Relaxed structures from a DFT study of gaseous GeF3; name: trifluorogermyl radical

They can include metastable forms and fragments. An ion may have rearranged or come apart. Learned potentials proposed many of the starting structures.

The neutral form of GeF3 (3 F and 1 Ge atoms, doublet), relaxed in ωB97X-D3(BJ):
4
pbc="F F F"
Ge 0.331 0.03 -0.361
F -0.57 -1.439 -0.419
F -0.82 1.313 -0.421
F 1.059 0.095 1.201

The cation of GeF3 (3 F and 1 Ge atoms, charge +1, singlet), relaxed in ωB97X-D3(BJ):
4
pbc="F F F"
Ge 0.001 0 -0.001
F -0.929 -1.363 0.063
F -0.51 1.308 -0.87
F 1.439 0.056 0.809

The anion of GeF3 (3 F and 1 Ge atoms, charge -1, singlet), relaxed in ωB97X-D3(BJ):
4
pbc="F F F"
Ge -0.478 -0.036 0.526
F -0.313 -1.37 -0.701
F -0.511 1.309 -0.699
F 1.303 0.097 0.873
